Relaxed structures: BaZnBiSb

One point defect at a time was put into BaZnBiSb: Sb vacancy; Sb-on-Bi antisite; C interstitial. The perfect cell has 32 atoms. Its lattice was held, and the atoms relaxed.

BaZnBiSb (C2/m), relaxed in r2SCAN:
{"group": "C2/m", "cell": {"a": 6.469, "b": 6.469, "c": 12.445, "beta": 105.06}, "sites": [["Ba", "4i", 0.1211, 0, 0.242], ["Bi", "4e", 0.25, 0.25, 0], ["Sb", "4i", 0.185, 0.5, 0.3698], ["Zn", "4h", 0, 0.25, 0.5]]}

BaZnBiSb (C2/m), relaxed in PBEsol:
{"group": "C2/m", "cell": {"a": 6.409, "b": 6.409, "c": 12.054, "beta": 105.42}, "sites": [["Ba", "4i", 0.1234, 0, 0.247], ["Bi", "4e", 0.25, 0.25, 0], ["Sb", "4i", 0.1825, 0.5, 0.3652], ["Zn", "4h", 0, 0.2499, 0.5]]}

BaZnBiSb (C2/m), relaxed in r2SCAN+D3(BJ):
{"group": "C2/m", "cell": {"a": 6.432, "b": 6.432, "c": 12.29, "beta": 105.17}, "sites": [["Ba", "4i", 0.1212, 0, 0.2426], ["Bi", "4e", 0.25, 0.25, 0], ["Sb", "4i", 0.184, 0.5, 0.3682], ["Zn", "4h", 0, 0.2499, 0.5]]}

A neutral Sb vacancy in BaZnBiSb (C2/m), 32-atom cell, relaxed in r2SCAN:
31
Lattice="-9.1486 0 0 0 9.1486 0 2.2871 2.2871 -12.0177" pbc="T T T"
Ba -2.289 6.859 -9.194
Ba -6.87 2.278 -9.109
Ba -2.291 2.281 -9.09
Ba -6.867 6.858 -9.09
Sb 0.03 9.179 -7.651
Sb -4.623 4.526 -7.642
Sb -0.15 4.708 -7.383
Sb -4.441 8.999 -7.383
Zn -4.526 2.273 -6.068
Zn -0.067 2.28 -6.071
Zn -6.875 4.623 -6.068
Zn -6.869 9.082 -6.071
Zn -2.473 4.835 -5.77
Zn -4.313 6.676 -5.77
Zn -0.278 7.033 -5.77
Zn -2.116 8.871 -5.77
Sb -6.874 2.275 -4.553
Sb -2.293 2.277 -4.483
Sb -6.872 6.856 -4.483
Ba -4.657 4.492 -2.972
Ba -0.025 4.586 -3.036
Ba -4.562 9.124 -3.036
Ba 0.063 9.211 -2.949
Bi -4.487 2.226 -0.057
Bi -6.923 4.661 -0.057
Bi -2.327 4.669 -0.087
Bi -4.479 6.822 -0.087
Bi -6.897 0.098 -0.02
Bi -2.329 0.085 -0.043
Bi -9.051 2.252 -0.02
Bi -9.063 6.819 -0.043

A neutral Sb vacancy in BaZnBiSb (C2/m), 32-atom cell, relaxed in PBEsol:
31
Lattice="-9.0638 0 0 0 9.0638 0 2.2659 2.2659 -11.6202" pbc="T T T"
Ba -2.265 6.799 -8.853
Ba -6.802 2.261 -8.729
Ba -2.265 2.263 -8.742
Ba -6.801 6.799 -8.742
Sb -4.537 4.527 -7.419
Sb -0.004 9.06 -7.428
Sb -0.107 4.632 -7.215
Sb -4.432 8.957 -7.215
Zn -0.047 2.244 -5.866
Zn -4.492 2.275 -5.863
Zn -6.788 4.572 -5.863
Zn -6.819 9.016 -5.866
Zn -2.389 4.809 -5.6
Zn -4.255 6.675 -5.6
Zn -0.281 6.919 -5.599
Zn -2.145 8.783 -5.599
Sb -6.806 2.258 -4.34
Sb -2.266 2.26 -4.308
Sb -6.804 6.797 -4.308
Ba -0.018 4.546 -2.966
Ba -4.517 9.046 -2.966
Ba -4.59 4.474 -2.919
Ba 0.05 9.113 -2.884
Bi -4.503 2.234 -0.058
Bi -6.829 4.561 -0.058
Bi -2.276 4.567 -0.068
Bi -4.497 6.788 -0.068
Bi -6.806 0.04 -0.009
Bi -2.281 0.034 -0.02
Bi -9.023 2.258 -0.009
Bi -9.03 6.783 -0.02

A neutral Sb vacancy in BaZnBiSb (C2/m), 32-atom cell, relaxed in r2SCAN+D3(BJ):
31
Lattice="-9.0959 0 0 0 9.0959 0 2.274 2.274 -11.8614" pbc="T T T"
Ba -2.277 6.819 -9.071
Ba -6.831 2.265 -8.973
Ba -2.277 2.267 -8.964
Ba -6.829 6.819 -8.964
Sb -4.582 4.514 -7.553
Sb 0.016 9.112 -7.561
Sb -0.135 4.668 -7.316
Sb -4.428 8.961 -7.316
Zn -4.504 2.267 -5.987
Zn -0.06 2.26 -5.99
Zn -6.828 4.591 -5.987
Zn -6.835 9.036 -5.99
Zn -2.438 4.817 -5.7
Zn -4.279 6.658 -5.7
Zn -0.285 6.973 -5.699
Zn -2.123 8.811 -5.699
Sb -6.834 2.262 -4.47
Sb -2.279 2.264 -4.415
Sb -6.832 6.817 -4.415
Ba -0.029 4.565 -3.001
Ba -4.531 9.067 -3.001
Ba -4.62 4.476 -2.941
Ba 0.053 9.149 -2.914
Bi -4.47 2.218 -0.058
Bi -6.878 4.626 -0.058
Bi -2.304 4.632 -0.083
Bi -4.464 6.792 -0.083
Bi -6.849 0.087 -0.016
Bi -2.31 0.078 -0.036
Bi -9.009 2.247 -0.016
Bi -9.018 6.786 -0.036

A neutral Sb-on-Bi antisite in BaZnBiSb (C2/m), 32-atom cell, relaxed in r2SCAN:
32
Lattice="-9.1486 0 0 0 9.1486 0 2.2871 2.2871 -12.0177" pbc="T T T"
Bi -4.592 6.886 -12.016
Bi 0.018 6.886 -12.016
Ba -6.862 2.267 -9.133
Ba -2.288 2.288 -9.118
Ba -6.862 6.881 -9.13
Ba -2.288 6.859 -9.115
Sb -4.579 4.571 -7.58
Sb 0.004 4.573 -7.583
Sb -0.002 9.149 -7.572
Sb -4.573 9.151 -7.569
Zn -4.576 2.291 -6.002
Zn 0.002 2.291 -6.007
Zn -6.863 4.57 -6.011
Zn -2.286 4.57 -6.016
Zn -4.576 6.857 -6.014
Zn 0.002 6.857 -6.012
Zn -6.863 9.153 -6.006
Zn -2.286 9.153 -6.003
Sb -6.865 2.289 -4.435
Sb -2.282 2.29 -4.437
Sb -6.859 6.861 -4.446
Sb -2.289 6.859 -4.448
Ba -4.574 4.574 -2.9
Ba 0.001 4.595 -2.885
Ba 0 9.129 -2.888
Ba -4.573 9.151 -2.902
Bi -4.574 2.287 0
Bi 0 2.287 0
Bi -4.574 6.861 0
Sb 0 6.861 0
Bi -6.879 9.124 -0.002
Bi -2.269 9.124 -0.001

A neutral Sb-on-Bi antisite in BaZnBiSb (C2/m), 32-atom cell, relaxed in PBEsol:
32
Lattice="-9.0638 0 0 0 9.0638 0 2.2659 2.2659 -11.6202" pbc="T T T"
Bi -4.55 6.823 -11.618
Bi 0.018 6.823 -11.617
Ba -6.798 2.245 -8.769
Ba -2.266 2.266 -8.755
Ba -6.798 6.817 -8.765
Ba -2.267 6.796 -8.75
Sb -4.538 4.528 -7.384
Sb 0.005 4.53 -7.387
Sb -4.53 9.067 -7.369
Sb -0.003 9.065 -7.372
Zn -4.534 2.271 -5.802
Zn 0.002 2.271 -5.808
Zn -6.8 4.527 -5.813
Zn -2.264 4.527 -5.818
Zn -4.534 6.792 -5.817
Zn 0.002 6.792 -5.814
Zn -6.8 9.07 -5.806
Zn -2.264 9.07 -5.803
Sb -2.268 6.795 -4.252
Sb -6.803 2.268 -4.233
Sb -2.26 2.27 -4.236
Sb -6.795 6.797 -4.248
Ba -4.531 4.532 -2.865
Ba 0 4.553 -2.851
Ba 0 9.044 -2.856
Ba -4.531 9.065 -2.87
Bi -4.532 2.266 0
Bi 0 2.266 0
Bi -4.532 6.798 0
Sb 0 6.798 0
Bi -6.816 9.039 -0.003
Bi -2.248 9.039 -0.002

A neutral Sb-on-Bi antisite in BaZnBiSb (C2/m), 32-atom cell, relaxed in r2SCAN+D3(BJ):
32
Lattice="-9.0959 0 0 0 9.0959 0 2.274 2.274 -11.8614" pbc="T T T"
Bi -4.566 6.846 -11.86
Bi 0.018 6.846 -11.86
Ba -6.822 2.254 -9.004
Ba -2.275 2.274 -8.991
Ba -6.822 6.841 -9.001
Ba -2.275 6.82 -8.988
Sb -4.553 4.544 -7.501
Sb 0.004 4.546 -7.503
Sb -4.546 9.098 -7.489
Sb -0.003 9.096 -7.491
Zn -4.549 2.278 -5.924
Zn 0.002 2.278 -5.928
Zn -6.824 4.544 -5.933
Zn -2.273 4.544 -5.938
Zn -4.549 6.817 -5.937
Zn 0.002 6.817 -5.934
Zn -6.824 9.101 -5.927
Zn -2.273 9.101 -5.925
Sb -6.826 2.276 -4.358
Sb -2.269 2.277 -4.361
Sb -6.819 6.821 -4.37
Sb -2.276 6.819 -4.373
Ba -4.547 4.548 -2.871
Ba 0.001 4.568 -2.858
Ba -4.547 9.097 -2.874
Ba 0 9.077 -2.861
Bi -4.548 2.274 0
Bi 0 2.274 0
Bi -4.548 6.822 0
Sb 0 6.822 0
Bi -6.84 9.071 -0.002
Bi -2.256 9.071 -0.002

A neutral C interstitial in BaZnBiSb (C2/m), 32-atom cell, relaxed in r2SCAN:
33
Lattice="-9.1486 0 0 0 9.1486 0 2.2871 2.2871 -12.0177" pbc="T T T"
Bi -2.302 4.634 -11.985
Bi -4.514 6.846 -11.985
Bi -0.028 6.85 -11.788
Bi -2.299 9.121 -11.788
Ba -6.826 2.323 -9.216
Ba -2.268 2.37 -9.087
Ba -6.778 6.88 -9.087
Ba -2.321 6.828 -8.866
Sb 0.07 9.218 -7.672
Sb 0.073 4.563 -7.607
Sb -4.585 9.221 -7.607
Sb -4.597 4.552 -7.548
Zn -2.247 4.548 -6.06
Zn -4.601 6.901 -6.06
Zn 0.088 6.915 -6.128
Zn -2.234 9.236 -6.128
Zn -4.604 2.291 -5.961
Zn 0.071 2.29 -6.012
Zn -6.858 4.544 -5.961
Zn -6.859 9.22 -6.012
Sb -2.231 6.917 -4.674
Sb -2.262 2.305 -4.477
Sb -6.843 6.886 -4.477
Sb -6.853 2.295 -4.365
Ba 0.002 9.151 -2.971
Ba -4.524 4.625 -2.907
Ba -0.071 4.669 -2.905
Ba -4.48 9.077 -2.905
C -2.951 6.198 -1.298
Bi -0.004 2.294 -0.1
Bi 0.008 6.911 -0.055
Bi -6.855 9.144 -0.1
Bi -2.238 9.157 -0.055

A neutral C interstitial in BaZnBiSb (C2/m), 32-atom cell, relaxed in PBEsol:
33
Lattice="-9.0638 0 0 0 9.0638 0 2.2659 2.2659 -11.6202" pbc="T T T"
Bi -2.291 4.567 -11.605
Bi -4.497 6.773 -11.605
Bi -0.023 6.769 -11.4
Bi -2.295 9.041 -11.4
Ba -6.772 2.292 -8.879
Ba -2.255 2.338 -8.737
Ba -6.726 6.809 -8.737
Ba -2.3 6.764 -8.544
Sb 0.066 9.13 -7.463
Sb -4.56 4.504 -7.353
Sb 0.069 4.516 -7.403
Sb -4.547 9.132 -7.403
Zn -2.234 4.497 -5.86
Zn -4.567 6.83 -5.86
Zn 0.089 6.844 -5.922
Zn -2.219 9.153 -5.922
Zn -4.569 2.274 -5.757
Zn 0.085 2.269 -5.8
Zn -6.79 4.495 -5.757
Zn -6.795 9.148 -5.8
Sb -2.218 6.845 -4.464
Sb -2.242 2.283 -4.271
Sb -6.781 6.822 -4.271
Sb -6.778 2.286 -4.129
Ba -0.052 4.607 -2.873
Ba -4.457 9.012 -2.873
Ba -0.006 9.058 -2.923
Ba -4.443 4.621 -2.822
C -2.782 6.281 -1.274
Bi -0.005 2.268 -0.103
Bi -0.023 6.81 -0.061
Bi -2.254 9.041 -0.061
Bi -6.796 9.058 -0.103

A neutral C interstitial in BaZnBiSb (C2/m), 32-atom cell, relaxed in r2SCAN+D3(BJ):
33
Lattice="-9.0959 0 0 0 9.0959 0 2.274 2.274 -11.8614" pbc="T T T"
Bi -2.29 4.603 -11.838
Bi -4.493 6.806 -11.838
Bi -0.025 6.802 -11.625
Bi -2.293 9.071 -11.625
Ba -6.786 2.31 -9.087
Ba -2.259 2.357 -8.962
Ba -6.739 6.837 -8.962
Ba -2.31 6.786 -8.751
Sb 0.069 9.165 -7.594
Sb -4.572 4.524 -7.464
Sb 0.072 4.536 -7.525
Sb -4.56 9.168 -7.525
Zn 0.09 6.876 -6.051
Zn -2.22 9.186 -6.051
Zn -2.234 4.519 -5.981
Zn -4.577 6.862 -5.981
Zn -4.58 2.276 -5.88
Zn 0.073 2.274 -5.933
Zn -6.819 4.516 -5.88
Zn -6.822 9.169 -5.933
Sb -2.218 6.878 -4.602
Sb -2.248 2.291 -4.399
Sb -6.805 6.848 -4.399
Sb -6.813 2.283 -4.28
Ba -4.49 4.606 -2.879
Ba -0.063 4.637 -2.882
Ba -4.459 9.033 -2.882
Ba -0.004 9.092 -2.938
C -2.909 6.187 -1.279
Bi -0.005 2.282 -0.1
Bi 0.005 6.864 -0.051
Bi -6.814 9.091 -0.1
Bi -2.232 9.101 -0.051
